Relaxed structures from a DFT study of a Ge dangling bond (backed by two Ge and one O) near the interface of Al2O3 on Ge(001)

They can include metastable forms and reference structures, such as a clean host or a free molecule. Learned potentials proposed many of the starting structures, and made any amorphous part.

A reaction's end (Al52Ge96H5O90, charge +1), relaxed in r2SCAN:
243
Lattice="11.3521 0 0 0 11.3521 0 0.9681 0.4424 29.8057" pbc="T T T"
O 8.503 8.723 0.069
Ge 7.517 1.556 0.448
Ge 4.349 4.252 0.535
Ge 4.17 10.141 0.524
Ge 1.964 2 0.577
Ge 10.518 4.957 0.675
Ge 1.047 6.58 0.799
Ge 7.385 7.458 0.812
Ge 9.864 9.684 0.869
Ge 5.956 2.913 1.86
Ge 0.145 3.072 1.873
Ge 5.601 8.674 1.94
Ge 8.619 0.06 2.016
Ge 2.984 5.713 2.003
Ge 3.125 0.355 2.061
Ge 8.771 5.874 2.096
Ge 0.166 8.457 2.135
Ge 10.127 1.536 3.309
Ge 1.603 10.117 3.338
Ge 7.276 4.396 3.355
Ge 4.366 7.178 3.409
Ge 7.174 10.003 3.412
Ge 4.622 1.592 3.493
Ge 1.638 4.272 3.457
Ge 10.106 7.203 3.648
Ge 0.187 0.149 4.792
Ge 8.721 2.962 4.77
Ge 5.861 5.801 4.806
Ge 3.002 8.666 4.803
Ge 5.922 0.106 4.903
Ge 3.089 2.931 4.876
Ge 0.239 5.727 4.894
Ge 8.643 8.663 4.899
Ge 10.114 10.095 6.248
Ge 1.643 1.511 6.261
Ge 7.346 1.552 6.272
Ge 10.138 4.337 6.26
Ge 4.472 4.395 6.269
Ge 1.616 7.228 6.263
Ge 7.268 7.2 6.283
Ge 4.451 10.043 6.251
Ge 8.752 0.151 7.709
Ge 11.57 2.945 7.673
Ge 5.899 2.968 7.673
Ge 3.06 5.82 7.677
Ge 8.735 5.783 7.664
Ge 5.87 8.644 7.683
Ge 11.528 8.642 7.659
Ge 3.057 11.449 7.681
Ge 4.486 1.53 9.1
Ge 10.18 1.55 9.124
Ge 1.638 4.383 9.093
Ge 7.34 4.367 9.087
Ge 4.473 7.229 9.097
Ge 10.136 7.208 9.111
Ge 1.624 10.043 9.071
Ge 7.313 10.062 9.101
Ge 3.033 2.927 10.511
Ge 8.75 2.96 10.524
Ge 5.931 5.816 10.461
Ge 11.59 5.807 10.537
Ge 3.035 8.636 10.486
Ge 8.724 8.638 10.532
Ge 5.938 11.503 10.542
Ge 11.615 11.481 10.501
Ge 4.51 4.382 11.815
Ge 10.198 4.337 11.946
Ge 4.451 10.066 11.87
Ge 10.176 10.102 11.889
Ge 1.634 1.51 12.006
Ge 7.385 1.554 12.004
Ge 7.297 7.202 11.954
Ge 1.648 7.263 11.967
Ge 3.13 5.771 13.248
Ge 5.896 3.04 13.3
Ge 8.783 5.773 13.32
Ge 5.822 8.662 13.3
Ge 11.586 8.761 13.352
Ge 3.098 11.428 13.393
Ge 8.898 11.508 13.415
Ge 11.509 2.862 13.458
Ge 1.766 4.307 14.638
Ge 7.308 10.081 14.608
Ge 4.625 1.486 14.714
Ge 4.443 7.192 14.748
Ge 10.161 7.293 14.676
Ge 7.425 4.305 14.772
Ge 1.613 10.144 14.921
Ge 10.097 1.609 15.155
Ge 11.736 5.878 15.835
Ge 6.417 0.49 15.989
Ge 6.242 6.05 15.979
Ge 8.541 8.574 16.018
Ge 3.095 2.792 16.092
Ge 2.765 8.355 16.153
Ge 7.922 2.458 16.386
Ge 0.56 0.437 16.571
O 7.454 7.23 16.666
O 1.475 7.057 16.821
H 11.018 5.194 17.011
O 1.767 1.904 17.084
O 6.389 3.121 17.384
O 9.116 9.489 17.363
H 5.883 11.524 17.375
O 3.599 9.111 17.457
O 3.588 3.54 17.637
O 5.772 5.84 17.71
O 8.717 2.311 18.072
O 11.725 10.998 18.093
O 6.503 9.156 18.188
Al 5.263 4.215 18.391
Al 6.624 7.341 18.526
Al 1.859 3.138 18.57
Al 1.005 6.753 18.588
Al 4.807 9.173 18.673
O 1.703 5.083 18.813
Al 7.075 2.414 19.002
O 11.432 3.055 18.986
Al 8.369 9.369 18.977
O 1.298 8.317 19.197
O 5.797 1.288 19.253
O 10.77 6.2 19.339
O 8.158 7.571 19.386
Al 11.724 9.773 19.384
Al 9.891 2.216 19.543
O 5.091 7.674 19.563
O 6.641 3.97 19.716
O 4.388 4.758 19.831
O 10.084 9.161 19.824
O 4.485 10.387 19.92
Al 11.229 4.575 20.043
O 7.737 10.655 20.044
O 2.517 3.003 20.225
Al 6.051 11.283 20.22
Al 2.731 4.921 20.329
Al 9.805 7.435 20.318
O 8.132 1.891 20.38
O 10.291 0.691 20.562
O 9.809 3.726 20.706
O 1.391 10.691 20.7
Al 5.662 4.42 21.124
O 2.991 6.574 21.066
Al 3.131 10.469 21.086
Al 4.56 7.486 21.246
O 1.091 4.974 21.294
Al 8.572 11.662 21.356
Al 8.464 3.101 21.648
Al 11.652 0.438 21.652
O 5.682 6.116 21.703
O 11.207 7.403 21.709
O 8.814 6.984 21.826
Al 2.776 2.375 21.862
Al 1.435 6.637 21.907
O 3.496 0.641 22.026
O 3.555 8.982 22.001
O 6.306 11.504 22.001
O 4.634 3.274 22.063
O 6.273 8.503 22.122
O 1.019 1.881 22.329
O 7.31 4.215 22.339
Al 7.107 6.97 22.278
O 8.872 1.646 22.613
O 8.534 10.324 22.676
Al 10.092 7.122 23.047
Al 4.956 0.596 23.071
Al 6.799 9.859 23.113
O 11.311 10.89 23.168
O 2.64 3.235 23.49
O 1.775 6.754 23.569
Al 3.902 9.053 23.749
Al 4.356 3.447 23.805
O 5.158 10.371 23.889
Al 0.96 2.693 24.037
O 7.421 6.433 23.954
Al 9.789 10.246 23.952
Al 7.164 4.583 24.091
O 10.458 5.798 24.216
O 10.064 8.467 24.188
O 4.906 1.828 24.334
Al 8.952 1.817 24.335
O 10.386 2.9 24.417
O 4.472 7.599 24.427
O 7.439 2.762 24.56
O 5.354 4.746 24.568
O 2.65 10.035 24.628
Al 1.1 10.918 24.553
Al 0.855 5.943 24.699
O 7.194 9.1 24.849
O 9.119 11.533 25.034
O 1.398 1.237 25.067
O 0.982 4.26 25.166
Al 10.018 4.415 25.365
Al 4.952 6.328 25.45
Al 7.703 7.447 25.376
O 11.336 10.052 25.629
O 8.241 4.725 25.655
Al 10.78 8.261 25.94
Al 5.296 1.459 26.059
O 12.085 6.988 26.131
O 6.683 11.711 26.195
Al 7.445 3.233 26.296
Al 6.515 9.96 26.289
Al 3.328 10.174 26.323
O 9.111 7.618 26.411
O 3.821 0.594 26.468
O 6.396 6.861 26.479
Al 2.228 1.466 26.747
O 2.886 3.132 26.696
O 8.724 2.157 26.766
O 3.828 5.926 26.776
Al 8.496 11.668 26.802
O 5.878 2.871 26.941
Al 1.002 3.875 26.937
O 10.555 4.085 27.019
O 2.808 8.545 26.954
O 4.949 9.602 26.972
Al 2.169 6.868 27.275
O 1.808 10.972 27.27
O 7.997 9.938 27.354
O 12.063 2.198 27.49
Al 11.36 10.539 27.451
Al 10.279 2.304 27.731
Al 3.488 4.408 27.689
O 10.775 8.881 27.676
O 10.102 11.743 27.652
O 1.813 5.13 27.894
Al 9.045 8.622 27.957
Al 6.44 6.792 28.276
Al 4.003 8.569 28.314
H 6.841 1.781 28.583
O 6.152 5.185 28.891
O 8.046 7.392 28.884
O 7.477 1.167 28.997
O 2.587 7.418 28.979
Al 2.231 11.025 29.016
O 2.713 1.325 29.051
H 10.933 5.169 29.088
O 5.344 7.834 29.073
H 5.918 11.02 29.113
O 11.906 10.662 29.345
O 9.799 2.743 29.397
O 3.923 3.776 29.427
O 3.566 9.954 29.472

A reaction's end (Al52Ge96H5O90, charge +1), relaxed in r2SCAN:
243
Lattice="11.3521 0 0 0 11.3521 0 0.9681 0.4424 29.8057" pbc="T T T"
O 8.532 8.752 0.089
Ge 4.427 4.228 0.481
Ge 2.115 1.982 0.582
Ge 5.178 10.597 0.61
Ge 7.538 1.451 0.712
Ge 10.631 4.877 0.736
Ge 1.105 6.552 0.791
Ge 7.499 7.436 0.843
Ge 9.882 9.698 0.896
Ge 6.016 2.956 1.931
Ge 3.115 5.759 1.942
Ge 3.408 0.361 1.979
Ge 0.338 3.054 1.951
Ge 8.891 5.852 2.112
Ge 0.261 8.473 2.091
Ge 5.941 8.785 2.093
Ge 8.821 0.083 2.213
Ge 1.778 10.131 3.257
Ge 10.324 1.574 3.416
Ge 7.375 4.425 3.391
Ge 4.486 7.258 3.367
Ge 1.804 4.337 3.479
Ge 4.708 1.632 3.558
Ge 10.222 7.229 3.645
Ge 7.419 10.03 3.612
Ge 0.395 0.155 4.808
Ge 8.832 2.99 4.807
Ge 5.968 5.864 4.806
Ge 3.11 8.694 4.794
Ge 3.2 2.976 4.931
Ge 0.356 5.758 4.896
Ge 6.031 0.144 4.959
Ge 8.834 8.652 5.02
Ge 1.772 1.541 6.307
Ge 7.459 1.584 6.312
Ge 4.595 4.446 6.288
Ge 10.25 4.373 6.276
Ge 7.376 7.213 6.328
Ge 1.727 7.257 6.27
Ge 4.549 10.064 6.269
Ge 10.3 10.121 6.292
Ge 3.171 0.117 7.715
Ge 8.875 0.167 7.721
Ge 0.309 2.963 7.691
Ge 6.007 3.005 7.697
Ge 3.16 5.848 7.691
Ge 8.835 5.791 7.696
Ge 0.311 8.658 7.703
Ge 5.964 8.664 7.702
Ge 4.589 1.559 9.118
Ge 10.27 1.575 9.147
Ge 1.729 4.406 9.102
Ge 7.437 4.387 9.121
Ge 10.23 7.231 9.127
Ge 4.561 7.253 9.118
Ge 1.734 10.066 9.105
Ge 7.41 10.084 9.107
Ge 3.112 2.943 10.52
Ge 6.01 5.832 10.477
Ge 11.668 5.818 10.549
Ge 3.122 8.65 10.514
Ge 8.801 8.652 10.541
Ge 0.346 11.496 10.514
Ge 6.03 0.17 10.553
Ge 8.827 2.97 10.552
Ge 4.579 4.4 11.825
Ge 4.53 10.088 11.881
Ge 10.244 10.12 11.889
Ge 1.705 1.527 12.013
Ge 7.454 1.567 12.026
Ge 10.27 4.353 11.96
Ge 7.364 7.22 11.965
Ge 1.714 7.277 11.977
Ge 5.943 3.042 13.311
Ge 3.187 5.781 13.254
Ge 8.84 5.783 13.328
Ge 5.881 8.674 13.309
Ge 11.632 8.768 13.352
Ge 3.154 11.435 13.398
Ge 8.965 11.516 13.421
Ge 11.565 2.866 13.46
Ge 1.813 4.315 14.633
Ge 7.367 10.093 14.604
Ge 4.659 1.493 14.73
Ge 10.201 7.309 14.686
Ge 7.455 4.331 14.772
Ge 4.476 7.216 14.752
Ge 1.644 10.158 14.913
Ge 10.128 1.635 15.151
Ge 11.769 5.877 15.823
Ge 6.458 0.493 15.98
Ge 6.258 6.061 15.979
Ge 8.562 8.574 16.029
Ge 3.108 2.79 16.096
Ge 2.768 8.36 16.148
Ge 7.922 2.484 16.366
Ge 0.562 0.437 16.557
O 7.466 7.236 16.669
O 1.492 7.057 16.823
H 11.041 5.183 16.988
O 1.762 1.907 17.076
O 6.356 3.138 17.368
O 9.096 9.499 17.383
H 5.959 11.525 17.378
O 3.562 9.131 17.464
O 3.567 3.553 17.638
O 5.764 5.848 17.707
O 8.684 2.327 18.048
O 11.699 10.993 18.073
O 6.463 9.149 18.182
Al 5.228 4.225 18.382
Al 6.587 7.343 18.529
Al 1.821 3.139 18.554
Al 0.973 6.753 18.58
Al 4.77 9.172 18.675
O 1.66 5.079 18.804
Al 7.022 2.409 18.966
O 11.39 3.049 18.966
Al 8.326 9.367 18.981
O 5.742 1.284 19.221
O 1.251 8.317 19.193
O 10.73 6.203 19.323
O 8.119 7.571 19.386
Al 11.673 9.769 19.367
Al 9.845 2.216 19.515
O 5.043 7.67 19.56
O 6.593 3.952 19.727
O 4.343 4.769 19.817
O 10.039 9.16 19.836
O 4.433 10.388 19.913
Al 11.178 4.571 20.017
O 7.673 10.649 20.039
O 2.469 2.998 20.208
Al 5.991 11.293 20.21
O 8.079 1.877 20.332
Al 2.684 4.911 20.322
Al 9.759 7.427 20.317
O 10.232 0.687 20.53
O 9.743 3.731 20.666
O 1.331 10.689 20.682
Al 5.595 4.414 21.123
O 2.93 6.56 21.074
Al 3.068 10.465 21.065
Al 4.499 7.478 21.239
O 1.034 4.951 21.28
Al 8.524 11.658 21.325
Al 11.585 0.429 21.623
Al 8.375 3.115 21.583
O 5.622 6.11 21.697
O 11.14 7.368 21.719
O 8.743 6.958 21.809
Al 2.693 2.375 21.85
Al 1.37 6.603 21.915
O 3.411 0.639 22.01
O 4.54 3.283 22.049
O 3.487 8.976 21.98
O 6.221 11.505 21.991
O 6.209 8.499 22.115
O 0.927 1.885 22.299
O 7.236 4.192 22.347
Al 7.042 6.965 22.276
O 8.782 1.663 22.558
O 8.461 10.333 22.664
Al 10.003 7.084 23.043
Al 4.866 0.591 23.056
Al 6.723 9.869 23.092
O 11.215 10.872 23.125
O 2.54 3.237 23.478
O 1.695 6.695 23.583
Al 3.829 9.047 23.726
Al 4.262 3.454 23.792
O 5.073 10.369 23.877
Al 0.853 2.687 24.007
O 7.36 6.424 23.953
Al 9.707 10.234 23.955
Al 7.088 4.564 24.102
O 10.352 5.766 24.224
O 9.952 8.436 24.173
O 4.795 1.824 24.308
Al 8.831 1.818 24.265
O 10.263 2.875 24.424
O 4.412 7.597 24.397
O 5.277 4.755 24.522
Al 1.002 10.885 24.502
O 7.345 2.736 24.602
O 2.549 10.007 24.595
Al 12.101 5.899 24.702
O 7.112 9.118 24.835
O 1.279 1.21 25
O 8.989 11.558 24.999
O 0.85 4.217 25.173
Al 9.913 4.38 25.392
Al 4.889 6.325 25.422
Al 7.619 7.463 25.359
O 11.197 10.042 25.561
O 8.137 4.696 25.682
Al 10.681 8.225 25.922
Al 5.145 1.476 26.044
O 11.976 6.939 26.136
O 6.538 11.727 26.202
Al 6.396 9.968 26.265
Al 3.21 10.132 26.3
O 3.693 0.558 26.431
Al 7.278 3.233 26.354
O 9.01 7.623 26.414
O 6.323 6.878 26.468
Al 2.094 1.432 26.642
O 2.764 3.074 26.626
O 3.768 5.873 26.725
Al 8.364 11.678 26.743
O 5.61 2.99 26.829
O 2.719 8.477 26.881
O 8.467 2.139 26.983
Al 0.911 3.817 26.951
O 10.447 4.016 27.046
O 4.84 9.582 26.955
Al 2.1 6.791 27.243
O 1.665 10.964 27.196
O 7.883 9.957 27.336
Al 11.229 10.543 27.388
O 11.958 2.134 27.484
Al 3.497 4.308 27.59
O 10.688 8.885 27.639
O 9.976 11.732 27.56
Al 10.14 2.257 27.765
O 1.788 5.056 27.863
Al 8.958 8.658 27.94
Al 3.907 8.499 28.249
Al 6.414 6.804 28.273
O 6.271 5.172 28.871
O 2.517 7.381 28.931
O 7.996 7.462 28.92
Al 2.041 11.116 28.935
O 5.237 7.774 29.035
O 2.673 1.336 29.083
H 5.636 10.456 29.096
H 11.005 5.041 29.175
O 3.309 9.941 29.296
O 11.753 10.739 29.29
O 3.982 3.766 29.368
O 9.683 2.58 29.452
H 4.129 10.436 29.48
O 7.374 0.761 29.688

A reaction's end (Al52Ge96H5O90, charge +1), relaxed in HSE06:
243
Lattice="11.3521 0 0 0 11.3521 0 0.9681 0.4424 29.8057" pbc="T T T"
O 8.544 8.751 0.089
Ge 4.415 4.236 0.487
Ge 2.108 1.989 0.592
Ge 5.164 10.594 0.634
Ge 7.524 1.455 0.704
Ge 10.636 4.884 0.751
Ge 1.107 6.565 0.791
Ge 7.507 7.448 0.833
Ge 9.883 9.705 0.886
Ge 6.009 2.962 1.931
Ge 3.112 5.769 1.949
Ge 3.398 0.365 1.991
Ge 0.346 3.066 1.97
Ge 8.888 5.862 2.114
Ge 0.261 8.486 2.091
Ge 5.95 8.787 2.104
Ge 8.825 0.095 2.204
Ge 1.778 10.137 3.263
Ge 10.327 1.58 3.42
Ge 7.373 4.429 3.391
Ge 4.492 7.263 3.372
Ge 1.808 4.35 3.49
Ge 4.707 1.641 3.563
Ge 10.223 7.238 3.645
Ge 7.428 10.041 3.614
Ge 0.396 0.159 4.813
Ge 8.832 2.996 4.806
Ge 5.97 5.868 4.81
Ge 3.113 8.7 4.796
Ge 3.204 2.985 4.939
Ge 0.356 5.769 4.9
Ge 6.034 0.152 4.96
Ge 8.838 8.662 5.023
Ge 1.773 1.547 6.31
Ge 7.462 1.592 6.315
Ge 10.25 4.38 6.277
Ge 4.6 4.453 6.296
Ge 7.379 7.22 6.329
Ge 1.73 7.265 6.274
Ge 4.553 10.071 6.27
Ge 10.304 10.128 6.298
Ge 3.175 0.124 7.717
Ge 8.877 0.173 7.725
Ge 0.311 2.971 7.694
Ge 6.01 3.01 7.703
Ge 8.837 5.798 7.698
Ge 3.161 5.854 7.696
Ge 0.314 8.663 7.709
Ge 5.966 8.671 7.705
Ge 4.592 1.564 9.124
Ge 1.731 4.412 9.106
Ge 7.44 4.394 9.125
Ge 10.233 7.235 9.132
Ge 4.563 7.26 9.122
Ge 1.738 10.073 9.108
Ge 7.413 10.089 9.112
Ge 10.271 1.582 9.15
Ge 3.113 2.947 10.524
Ge 6.012 5.838 10.48
Ge 3.124 8.655 10.52
Ge 8.803 8.655 10.547
Ge 0.35 11.504 10.515
Ge 6.034 0.175 10.558
Ge 8.829 2.975 10.556
Ge 11.671 5.823 10.554
Ge 4.582 4.405 11.827
Ge 4.534 10.092 11.885
Ge 10.249 10.125 11.889
Ge 1.708 1.533 12.018
Ge 7.458 1.571 12.032
Ge 10.274 4.356 11.965
Ge 7.368 7.223 11.972
Ge 1.714 7.282 11.985
Ge 5.946 3.049 13.315
Ge 3.188 5.782 13.258
Ge 8.844 5.785 13.334
Ge 5.882 8.675 13.313
Ge 11.635 8.776 13.358
Ge 3.158 11.439 13.399
Ge 8.973 11.521 13.422
Ge 11.564 2.866 13.465
Ge 1.81 4.318 14.638
Ge 7.373 10.099 14.6
Ge 4.658 1.504 14.73
Ge 10.199 7.319 14.691
Ge 7.457 4.335 14.778
Ge 4.479 7.214 14.756
Ge 1.656 10.16 14.917
Ge 10.132 1.631 15.156
Ge 11.777 5.894 15.827
Ge 6.465 0.504 15.971
Ge 6.261 6.064 15.991
Ge 8.555 8.579 16.035
Ge 3.103 2.792 16.103
Ge 2.778 8.359 16.155
Ge 7.925 2.49 16.368
Ge 0.573 0.436 16.556
O 7.456 7.249 16.668
O 1.507 7.064 16.818
H 11.051 5.214 17.005
O 1.761 1.907 17.074
O 6.358 3.142 17.37
O 9.091 9.496 17.386
H 5.97 11.516 17.364
O 3.58 9.122 17.465
O 3.565 3.548 17.641
O 5.778 5.845 17.714
O 8.688 2.338 18.042
O 11.704 10.983 18.062
O 6.469 9.151 18.198
Al 5.235 4.222 18.388
Al 6.593 7.347 18.535
Al 1.823 3.141 18.557
Al 0.972 6.748 18.576
Al 4.777 9.171 18.681
O 1.663 5.08 18.798
Al 7.024 2.4 18.959
O 11.393 3.052 18.965
Al 8.335 9.361 18.985
O 5.765 1.256 19.203
O 1.243 8.312 19.182
O 10.732 6.199 19.32
O 8.126 7.568 19.385
Al 11.676 9.766 19.359
Al 9.845 2.221 19.514
O 5.049 7.67 19.562
O 6.583 3.931 19.734
O 4.345 4.77 19.817
O 10.046 9.154 19.834
O 4.44 10.384 19.918
Al 11.18 4.569 20.012
O 7.688 10.642 20.047
O 2.471 3.002 20.21
Al 6.006 11.279 20.207
O 8.089 1.872 20.321
Al 2.685 4.912 20.315
Al 9.765 7.424 20.317
O 10.243 0.693 20.53
O 9.74 3.731 20.657
O 1.339 10.683 20.678
Al 5.592 4.414 21.124
O 2.926 6.56 21.069
Al 3.076 10.462 21.066
Al 4.498 7.474 21.237
O 1.036 4.948 21.268
Al 8.538 11.659 21.32
Al 11.598 0.427 21.619
Al 8.368 3.116 21.568
O 5.622 6.111 21.694
O 11.135 7.355 21.714
O 8.743 6.962 21.81
Al 2.701 2.376 21.85
Al 1.366 6.594 21.908
O 3.417 0.637 22.004
O 4.537 3.285 22.049
O 3.493 8.973 21.982
O 6.22 11.492 21.988
O 6.211 8.493 22.119
O 0.941 1.879 22.298
O 7.235 4.197 22.335
Al 7.041 6.962 22.276
O 8.781 1.669 22.544
O 8.466 10.336 22.659
Al 4.868 0.582 23.05
Al 10.004 7.081 23.04
Al 6.727 9.868 23.083
O 11.229 10.871 23.121
O 2.547 3.231 23.479
O 1.683 6.684 23.573
Al 3.839 9.043 23.728
Al 4.268 3.445 23.789
O 7.356 6.419 23.949
Al 9.718 10.233 23.939
O 5.08 10.365 23.874
Al 0.86 2.683 24.002
Al 7.086 4.562 24.09
O 10.35 5.766 24.222
O 9.96 8.438 24.164
O 4.798 1.816 24.299
Al 8.84 1.818 24.251
O 10.272 2.872 24.407
O 4.403 7.591 24.407
O 5.275 4.75 24.521
Al 1.01 10.886 24.503
O 7.35 2.734 24.57
O 2.559 10.012 24.593
Al 12.094 5.9 24.699
O 7.109 9.11 24.827
O 1.284 1.211 24.997
O 9.003 11.555 24.978
O 0.847 4.217 25.166
Al 9.914 4.37 25.376
Al 4.884 6.318 25.426
Al 7.609 7.458 25.354
O 11.204 10.039 25.553
O 8.139 4.683 25.662
Al 10.676 8.227 25.909
Al 5.155 1.467 26.034
O 11.977 6.95 26.125
Al 6.393 9.965 26.25
O 6.546 11.717 26.178
Al 7.288 3.215 26.32
Al 3.211 10.142 26.297
O 3.691 0.569 26.434
O 9.005 7.622 26.4
O 6.319 6.873 26.468
Al 2.09 1.441 26.637
O 2.752 3.087 26.647
O 3.757 5.878 26.732
Al 8.372 11.667 26.711
O 5.639 2.964 26.814
O 8.484 2.125 26.932
Al 0.898 3.82 26.942
O 2.714 8.49 26.884
O 4.838 9.59 26.944
O 10.44 4.013 27.031
Al 2.092 6.808 27.239
O 1.662 10.974 27.188
O 7.882 9.956 27.317
Al 11.227 10.541 27.376
O 11.948 2.136 27.472
O 9.973 11.726 27.546
Al 3.45 4.334 27.612
O 10.675 8.887 27.622
Al 10.133 2.251 27.747
O 1.759 5.074 27.855
Al 8.949 8.657 27.919
Al 3.904 8.508 28.242
Al 6.407 6.812 28.273
O 6.263 5.193 28.893
O 2.517 7.382 28.93
O 7.99 7.477 28.919
Al 2.034 11.125 28.924
O 5.233 7.787 29.024
O 2.645 1.344 29.106
H 5.626 10.439 29.124
H 11.012 5.029 29.193
O 3.301 9.952 29.284
O 11.751 10.73 29.276
O 9.646 2.575 29.423
O 3.964 3.779 29.379
H 4.117 10.437 29.488
O 7.348 0.763 29.722
